Relaxed structures: amorphous Si74Al16B10 oxynitride with 28% N

A learned potential made each cell by melting and quenching, and DFT then relaxed it at 0 K.

A cell of the glass, with its volume free (Al6B4N18O46Si29), relaxed in r2SCAN+rVV10:
103
Lattice="10.9542 0 0 0 10.9542 0 0 0 10.9542" pbc="T T T"
N 3.953 6.063 0.044
Al 6.624 9.36 0.082
O 10.611 9.919 0.137
Si 6.929 3.743 0.287
O 10.349 5.448 0.426
O 6.633 5.306 0.531
Si 1.042 9.188 0.557
O 8.406 3.186 0.697
N 6.6 0.151 0.814
Si 5.259 1.254 0.798
O 6.103 7.781 0.914
N 5.788 2.852 1.233
B 7.683 0.662 1.359
Si 2.341 0.922 1.352
O 1.754 10.357 1.45
Si 0.391 6.065 1.488
N 0.85 7.759 1.473
N 1.659 4.941 1.749
N 4.01 0.76 1.824
O 10.76 2.874 1.836
Al 3.232 5.847 1.756
N 8.744 0.928 2.144
Si 9.183 2.775 2.083
O 8.167 6.619 2.183
B 5.175 3.507 2.382
Si 7.039 7.692 2.373
N 4.724 4.879 2.49
O 7.584 9.268 2.533
N 2.083 2.07 2.647
Si 1.127 3.513 2.618
O 10.098 9.299 2.917
O 10.507 6.395 2.969
Si 8.83 10.275 3.03
Si 0.158 8.019 3.072
O 8.724 3.862 3.186
Si 3.599 1.626 3.346
N 3.42 6.962 3.326
Al 8.909 5.614 3.424
N 4.741 2.859 3.543
Si 4.832 6.096 3.715
N 6.109 7.218 3.746
O 0.71 4.107 4.02
N 1.059 8.116 4.411
Si 2.662 7.912 4.544
O 8.691 10.865 4.521
O 3.472 0.704 4.666
O 8.324 6.369 4.894
O 3.33 9.334 5.037
O 4.758 5.286 5.099
Si 7.059 7.313 5.209
O 7.282 8.917 5.34
B 2.871 10.604 5.337
Al 0.745 3.95 5.728
Si 8.369 9.974 5.835
O 0.704 2.235 5.891
O 2.971 6.911 6.083
O 2.407 4.374 6.252
O 10.266 4.757 6.347
Si 3.675 5.304 6.285
O 9.698 9.183 6.254
O 1.948 10.865 6.323
O 6.272 7.065 6.603
Si 1.02 1.124 6.948
N 7.774 0.071 7.062
O 0.6 7.503 7.132
O 10.527 0.501 7.431
Si 6.19 0.579 7.439
N 7.485 4.813 7.392
Si 9.203 5.309 7.418
O 9.024 6.94 7.411
Si 10.104 8.117 7.393
Si 2.113 7.258 7.519
N 5.953 2.228 7.613
O 4.7 5.271 7.56
Si 6.202 5.932 7.75
O 8.685 2.421 7.904
Si 9.086 0.867 8.015
O 2.837 8.607 7.999
Si 7.329 3.279 8.074
O 1.711 1.741 8.298
O 2.35 6.066 8.503
O 10.126 8.883 8.8
O 9.655 4.901 8.887
B 2.576 9.289 9.135
Si 5.159 2.655 9.175
O 3.145 10.524 9.202
Si 4.737 10.731 9.183
O 3.892 3.564 9.332
O 6.124 6.576 9.271
O 8.908 0.201 9.478
N 6.649 3.386 9.631
Si 1.266 2.382 9.719
Al 3.01 5.016 9.71
O 5.446 9.441 9.791
O 10.629 2.472 9.94
O 1.483 4.041 9.914
Si 9.45 9.699 10.001
N 4.935 1.215 10.057
Al 10.582 4.251 10.134
O 1.839 8.784 10.153
O 8.217 8.936 10.645
Si 5.607 6.385 10.82
O 2.04 1.566 10.877

A cell of the glass, with its volume free (Al6B4N18O46Si29), relaxed in r2SCAN+rVV10:
103
Lattice="10.8485 0 0 0 10.8485 0 0 0 10.8485" pbc="T T T"
Si 10.26 8.49 0.045
O 4.877 5.902 0.151
O 4.941 0.735 0.253
O 10.753 2.564 0.627
N 2.563 10.424 0.61
Si 0.436 4.076 0.803
Si 4.273 10.119 0.758
Si 9.952 1.263 1.039
Si 9.669 6.49 1.217
O 0.065 10.807 1.155
N 4.033 3.248 1.291
Si 4.873 4.841 1.344
O 10.066 4.955 1.395
N 10.708 7.851 1.562
O 1.54 4.178 1.946
Si 1.542 10.71 1.924
N 6.406 4.808 2.161
O 8.407 6.721 2.185
O 6.081 7.726 2.249
O 4.698 9.899 2.339
O 9.123 1.37 2.384
Si 2.99 3.865 2.515
O 3.831 5.255 2.629
Si 6.91 6.398 2.577
O 1.707 1.26 2.704
O 1.592 9.457 2.92
Si 0.232 8.564 3.084
Si 5.891 9.104 3.146
O 7.149 10.082 3.293
O 9.966 9.587 3.537
Si 9.239 2.25 3.716
N 10.729 3.104 3.743
Si 6.6 4.123 3.758
Si 1.313 2.197 3.984
N 7.701 2.902 4.037
O 2.665 3.172 4.004
O 6.729 6.028 4.244
O 0.559 7.412 4.158
B 10.602 4.432 4.331
O 9.352 5.003 4.314
Al 8.559 10.173 4.314
O 5.635 8.409 4.631
O 5.342 3.858 4.706
N 9.31 1.035 5.039
O 0.953 1.212 5.231
N 0.611 4.952 5.413
Si 5.836 6.982 5.387
O 8.355 8.986 5.548
Si 0.619 6.629 5.552
Al 7.835 2.166 5.739
B 10.59 0.781 5.765
Al 4.172 4.546 5.756
N 4.303 6.372 5.851
Al 9.565 4.959 6.109
O 6.847 0.84 6.244
O 9.804 6.797 6.226
O 1.733 7.307 6.526
O 3.563 9.066 6.514
Si 8.472 7.828 6.589
N 8.474 3.576 6.688
N 6.971 6.921 6.731
Si 3.375 7.446 6.899
O 3.773 3.516 7.03
N 10.732 0.206 7.144
O 3.122 0.925 7.121
Si 3.647 10.292 7.558
Si 6.342 0.776 7.742
Si 3.034 2.384 7.864
N 1.357 2.793 7.856
O 10.24 4.701 8.042
B 6.613 6.286 8.019
O 5.172 10.575 8.002
O 6.134 2.339 8.137
O 6.018 5.035 8.131
N 8.984 8.416 8.077
Al 10.426 9.508 8.086
Si 9.06 3.517 8.236
Si 0.349 1.466 8.25
O 2.01 5.532 8.369
O 4.034 7.305 8.369
Si 0.942 4.306 8.512
O 9.808 2.177 8.714
O 7.463 0.158 8.773
O 2.79 9.855 8.847
Si 6.419 3.697 8.994
O 7.035 6.89 9.197
O 3.547 2.268 9.429
O 7.991 3.888 9.384
Si 8.383 7.729 9.515
O 1.052 0.848 9.562
N 0.379 9.228 9.723
B 1.88 5.761 9.798
Si 1.721 10.268 9.97
Al 4.075 7.258 10.146
Si 8.108 10.624 10.132
N 1.05 4.608 10.196
O 5.724 3.303 10.392
N 9.567 6.919 10.407
O 2.398 6.765 10.48
N 8.499 9.123 10.623
O 4.648 8.828 10.74
O 8.762 1.012 10.818
Si 4.475 2.293 10.784

A cell of the glass, with its volume free (Al6B4N18O46Si29), relaxed in r2SCAN+rVV10:
103
Lattice="11.255 0 0 0 11.255 0 0 0 11.255" pbc="T T T"
O 3.6 3.323 0.027
Si 7.173 7.616 0.323
O 7.071 1.367 0.521
N 11.15 0.611 0.567
Si 10.534 4.622 0.717
O 10.801 8.752 0.798
O 0.231 3.329 1.087
O 3.115 5.627 1.13
O 11.105 6.083 1.056
Si 10.722 10.331 1.323
O 9.116 4.383 1.418
N 4.476 1.282 1.542
N 6.187 7.371 1.544
Si 11.197 1.845 1.781
Si 0.014 7.505 1.786
Si 6.197 1.411 1.877
O 9.197 10.566 1.891
O 1.728 7.732 1.991
Si 2.796 6.491 2.435
N 9.602 1.924 2.471
B 4.425 2.408 2.494
N 0.494 10.318 2.646
O 5.736 2.791 2.716
B 5.605 6.816 2.683
Si 9.278 3.546 2.814
Si 8.77 0.491 2.926
O 7.156 0.607 2.925
N 1.024 1.465 3.097
O 3.352 2.905 3.153
N 4.158 7.199 3.196
O 10.685 4.162 3.424
O 1.855 5.516 3.377
N 10.959 7.692 3.436
B 0.706 0.114 3.518
O 6.181 5.881 3.55
Al 1.141 8.851 3.466
O 7.972 3.79 3.655
O 5.468 9.499 3.667
Si 2.269 2.127 4.091
Si 0.771 4.629 4.171
Si 4.163 8.612 4.232
Si 7.446 5.2 4.288
O 8.671 6.224 4.326
N 2.616 9.311 4.358
O 9.298 0.182 4.454
Al 10.159 6.871 4.793
O 1.56 3.397 4.897
N 0.624 11.027 5.007
N 3.033 0.907 5.094
Si 5.974 9.938 5.169
O 5.765 0.289 5.368
O 0.133 5.543 5.378
Si 2.255 10.624 5.435
O 7.496 9.445 5.553
Si 10.35 0.068 5.663
O 4.674 2.842 5.707
O 7.112 4.67 5.775
Si 4.548 1.249 5.904
N 4.779 8.93 5.909
O 9.663 7.909 6.317
Al 4.275 4.274 6.493
O 7.207 7.061 6.718
Si 8.039 8.401 6.666
Al 1.069 5.437 6.932
O 2.563 10.111 6.935
O 2.778 5.043 7.043
Si 6.871 5.53 7.128
N 9.931 0.269 7.185
O 0.811 7.108 7.191
Si 3.814 9.101 7.339
O 4.562 0.953 7.494
N 5.271 5.339 7.463
Si 10.754 7.801 7.715
O 3.371 7.705 7.93
O 0.235 4.39 8.005
O 7.987 9.021 8.134
O 11.067 9.287 8.07
Al 3.864 6.117 8.253
N 7.936 5.01 8.379
Si 10.508 10.725 8.527
O 4.594 9.868 8.563
Si 5.129 0.118 8.78
O 9.982 7.017 8.839
B 7.58 3.81 8.92
N 6.818 11.242 9.207
O 0.595 11.241 9.274
N 7.331 2.732 9.535
Si 0.385 4 9.521
Si 7.86 9.945 9.471
Al 8.995 5.874 9.59
O 9.375 10.499 9.721
O 0.394 2.438 9.79
O 3.88 5.634 9.893
N 4.908 1.215 10.079
Si 6.644 1.408 10.198
O 10.249 4.636 10.32
O 1.538 4.736 10.377
Si 0.834 1.02 10.453
O 7.351 8.994 10.734
O 2.372 1.046 10.919
O 8.121 6.516 10.929
Si 3.072 4.821 10.978
Si 3.811 1.695 11.251

A cell of the glass, with its volume free (Al7B4N17O45Si27), relaxed in r2SCAN+rVV10:
100
Lattice="10.7766 0 0 0 10.7766 0 0 0 10.7766" pbc="T T T"
Al 4.634 2.206 0.246
O 9.71 0.265 0.262
N 8.491 7.682 0.26
Si 3.166 10.106 0.252
Si 7.033 8.472 0.475
O 1.637 10.538 0.54
Si 8.16 0.584 0.618
Al 4.069 5.573 0.577
O 2.574 6.407 0.606
O 7.193 10.071 0.568
O 3.685 3.669 0.717
Si 1.251 5.498 0.756
O 10.603 6.196 1.019
Si 0.154 10.295 1.087
O 10.772 8.729 1.343
Si 9.743 7.506 1.413
O 5.744 1.934 1.488
O 3.805 9.244 1.502
O 6.108 7.846 1.672
N 1.587 4.54 2.212
N 8.184 1.121 2.258
Si 3.218 3.985 2.333
O 4.364 5.289 2.329
O 10.395 2.77 2.533
Si 4.953 8.668 2.498
O 0.012 0.203 2.56
Si 6.743 1.937 2.703
O 9.218 7.49 2.948
Si 9.749 1.364 2.97
O 7.237 3.424 3.033
O 5.755 9.942 3.128
O 3.378 2.751 3.299
Si 0.317 4.025 3.276
O 9.889 5.059 3.535
Al 5.437 6.093 3.671
O 4.592 7.639 3.682
B 5.121 0.051 3.913
O 5.749 1.357 4
Si 9.029 6.329 4.078
N 7.386 5.894 4.155
Si 6.984 4.248 4.405
N 3.882 0.01 4.591
O 9.704 1.391 4.589
N 5.33 4.498 4.586
O 1.419 8.738 4.642
Al 4.041 1.971 4.706
O 0.867 3.646 4.77
N 9.466 9.514 5.292
Si 2.581 9.802 5.259
O 7.492 3.156 5.516
N 9.93 6.85 5.536
Si 10.769 8.391 5.462
O 1.657 0.299 5.675
Si 9.503 0.415 5.828
O 6.659 8.731 5.993
Si 4.67 4.539 6.096
O 3.623 5.796 6.091
O 7.929 0.304 6.337
N 3.969 2.944 6.273
Si 8.05 9.427 6.297
Si 0.527 3.528 6.359
O 9.823 2.862 6.621
N 3.27 8.948 6.65
Al 5.195 9.024 6.825
Si 8.314 3.37 6.877
O 0.501 8.624 7.018
Si 1.282 0.9 7.138
N 8.423 5.047 7.081
Si 9.949 5.951 7.09
N 1.62 2.524 7.156
Al 3.235 7.106 7.151
N 10.439 0.398 7.323
B 2.987 3.06 7.29
N 0.594 4.957 7.252
N 5.844 4.777 7.435
B 7.165 5.494 7.594
O 4.893 7.523 7.816
O 8.696 9.019 7.811
O 4.955 10.378 7.911
Si 10.361 9.588 7.968
O 2.239 0.235 8.249
O 7.619 2.656 8.162
Si 3.428 9.935 8.23
N 3.224 4.003 8.4
O 7.203 6.594 8.434
O 2.312 6.58 8.489
O 9.955 6.683 8.492
Si 1.744 5.084 8.606
Si 4.896 4.338 8.803
Si 5.747 6.982 9.09
B 6.985 2.358 9.306
Al 9.165 7.894 9.349
O 5.618 2.902 9.549
O 10.469 9.14 9.476
O 3.275 9.188 9.665
N 5.103 5.641 9.901
O 6.077 8.284 9.952
O 1.115 4.726 10.077
O 7.548 1.617 10.275
O 3.919 0.707 10.695

A cell of the glass, with its volume free (Al6B3N17O44Si28), relaxed in r2SCAN+rVV10:
98
Lattice="10.4923 0 0 0 10.4923 0 0 0 10.4923" pbc="T T T"
O 1.149 4.813 0.021
Si 5.148 5.162 0.465
O 8.503 2.306 0.815
O 6.436 4.035 0.767
N 4.205 6.734 0.754
Si 8.029 3.841 0.872
Si 5.13 0.023 1.112
O 1.336 0.128 1.127
O 3.916 1.132 1.147
O 1.927 2.65 1.073
N 9.915 8.456 1.161
Si 8.164 0.768 1.254
O 7.667 6.782 1.328
Si 2.407 1.23 1.731
N 6.544 0.669 1.919
O 4.447 9.335 1.999
Si 0.234 9.779 1.973
Si 8.8 7.601 2.124
O 5.037 5.236 2.284
N 9.325 0.234 2.425
O 8.594 4.344 2.421
Si 4.223 6.725 2.44
O 9.793 6.743 3.213
N 7.883 8.482 3.243
O 0.935 9.079 3.209
O 3.302 3.415 3.26
N 2.895 6.928 3.338
O 2.361 1.003 3.367
Al 4.972 3.958 3.493
B 2.245 4.054 3.511
Al 10.004 4.982 3.476
O 5.366 7.571 3.505
Si 6.324 1.234 3.592
N 6.498 2.979 3.608
Al 4.346 9.178 3.777
Si 8.564 10.009 3.815
Si 7.689 4.164 3.929
N 1.271 4.86 3.904
O 7.259 5.8 4.102
Si 6.872 7.396 4.157
N 5 0.368 4.316
Al 10.425 8.172 4.268
O 7.61 0.647 4.428
Si 2.134 6.285 4.626
O 0.539 2.011 4.737
N 9.136 4.049 4.813
Si 1.92 1.185 4.964
O 4.962 4.777 4.957
O 9.504 9.462 4.982
O 3.515 8.715 5.292
N 1.029 7.399 5.464
O 6.853 8.154 5.593
Si 10.001 2.872 5.697
O 1.51 10.263 5.708
Si 4.73 0.908 5.926
O 2.836 5.748 5.995
Si 2.088 8.784 5.966
N 3.181 1.797 6.053
O 5.988 1.862 6.252
Si 4.319 5.181 6.327
O 9.006 1.947 6.506
O 0.682 3.46 6.694
Al 7.474 1.488 7.045
O 5.283 6.253 7.014
O 9.055 7.833 6.982
Si 7.602 8.504 6.996
Al 0.163 7.222 7.206
O 4.69 10.256 7.165
O 4.172 4.012 7.394
Si 3.327 2.669 7.608
O 1.683 8.365 7.573
O 7.587 10.11 7.553
B 0.771 3.281 8.046
O 6.558 8.064 8.144
O 0.146 6.049 8.44
Si 5.503 6.904 8.459
O 4.25 1.8 8.618
Si 4.293 0.2 8.7
N 2.036 3.067 8.676
O 7.15 1.68 8.753
O 10.15 3.468 8.811
O 4.051 7.463 8.937
O 2.765 10.232 9.038
Si 1.744 9.006 9.138
Si 7.059 0.149 9.187
O 0.151 9.3 9.256
Si 10.31 4.914 9.541
O 8.568 7.591 9.56
N 6.188 5.967 9.693
N 5.488 10.247 9.876
Si 9.327 8.902 10.139
Si 7.759 6.343 10.23
B 3.511 7.4 10.217
Si 2.322 3.663 10.317
N 8.809 4.996 10.343
O 2.25 7.987 10.288
N 8.251 10.221 10.334
O 3.859 4.205 10.476

A cell of the glass, with its volume free (Al6B4N18O46Si29), relaxed in r2SCAN+rVV10:
103
Lattice="11.2442 0 0 0 11.2442 0 0 0 11.2442" pbc="T T T"
O 9.921 7.759 0.194
B 2.617 9.862 0.642
N 7 0.17 0.695
Si 10.569 6.339 0.682
Si 4.294 7.775 0.669
Si 6.706 1.807 0.79
O 10.637 2.729 0.794
O 6.945 5.185 0.891
N 0.987 6.509 0.877
N 2.715 8.418 0.965
O 3.038 10.731 1.578
O 5.4 2.156 1.731
O 7.969 2.732 1.808
Si 9.581 2.286 1.968
O 4.836 7.086 1.984
O 10.165 5.873 2.18
O 9.634 0.738 2.331
O 9.09 9.348 2.303
Al 7.154 4.426 2.39
Al 1.649 7.323 2.578
Si 8.768 10.752 3.042
Si 5 2.735 3.213
O 10.07 3.267 3.173
N 2.904 6.023 3.207
B 4.243 6.58 3.176
Si 3.233 10.473 3.185
O 7.272 0.148 3.329
O 3.452 3.24 3.292
Si 9.891 4.845 3.356
O 5.882 4.044 3.45
O 8.258 5.126 3.638
O 2.616 8.995 3.615
O 4.777 10.438 3.617
N 0.392 8.183 3.698
O 2.317 0.416 3.828
Al 9.793 8.622 3.832
Si 2.77 4.505 4.046
Si 5.97 0.105 4.281
O 5.312 1.591 4.336
O 1.196 4.053 4.304
O 5.049 6.732 4.258
B 1.35 8.958 4.386
N 9.3 10.248 4.589
O 8.708 7.518 4.692
N 10.313 5.357 4.905
Si 8.698 6.011 5.132
Si 1.423 0.299 5.177
O 0.076 1.165 5.159
Si 0.248 4.371 5.58
O 3.343 4.566 5.588
N 1.365 9.841 5.557
N 6.551 10.69 5.79
Si 8.322 10.738 5.843
Si 4.84 6.874 5.856
O 8.756 1.111 5.995
O 3.226 7.003 6.253
O 5.761 8.138 6.29
Si 10.286 1.443 6.389
N 8.02 5.371 6.503
O 2.235 0.65 6.563
N 10.521 3.186 6.628
O 4.015 9.989 6.609
O 5.372 5.633 6.734
Si 2.794 5.503 6.827
Si 5.589 9.67 6.805
Si 2.456 10.277 6.845
N 1.181 4.882 6.946
Si 8.908 4.061 7.19
O 8.755 9.956 7.221
O 7.901 2.961 7.736
O 10.562 0.556 7.752
Al 6.724 5.875 7.795
Si 0.168 4.125 8.094
N 9.965 4.945 8.206
O 1.988 9.875 8.319
O 3.189 5.603 8.408
O 5.854 9.664 8.435
Si 9.462 10.767 8.445
N 5.711 7.011 9.014
O 9.067 7.231 9.105
N 8.258 0.329 9.316
Al 7.984 2.146 9.301
O 7.589 5.166 9.317
Si 4.411 5.961 9.411
Si 9.162 5.659 9.463
O 10.125 9.653 9.484
O 0.664 3.63 9.567
Si 6.107 8.538 9.617
B 1.866 9.428 9.567
O 9.584 2.661 9.712
O 1.506 8.09 9.754
O 4.984 4.615 9.976
Si 9.211 8.457 10.151
N 7.62 9.057 10.324
N 6.831 2.627 10.595
Si 10.565 3.491 10.602
O 2.176 10.239 10.646
Si 7.578 10.762 10.598
Al 6.554 4.393 10.659
N 10.011 5.144 10.849
O 3.55 6.662 10.764
O 5.117 8.746 10.955
Si 1.964 7.317 11.088
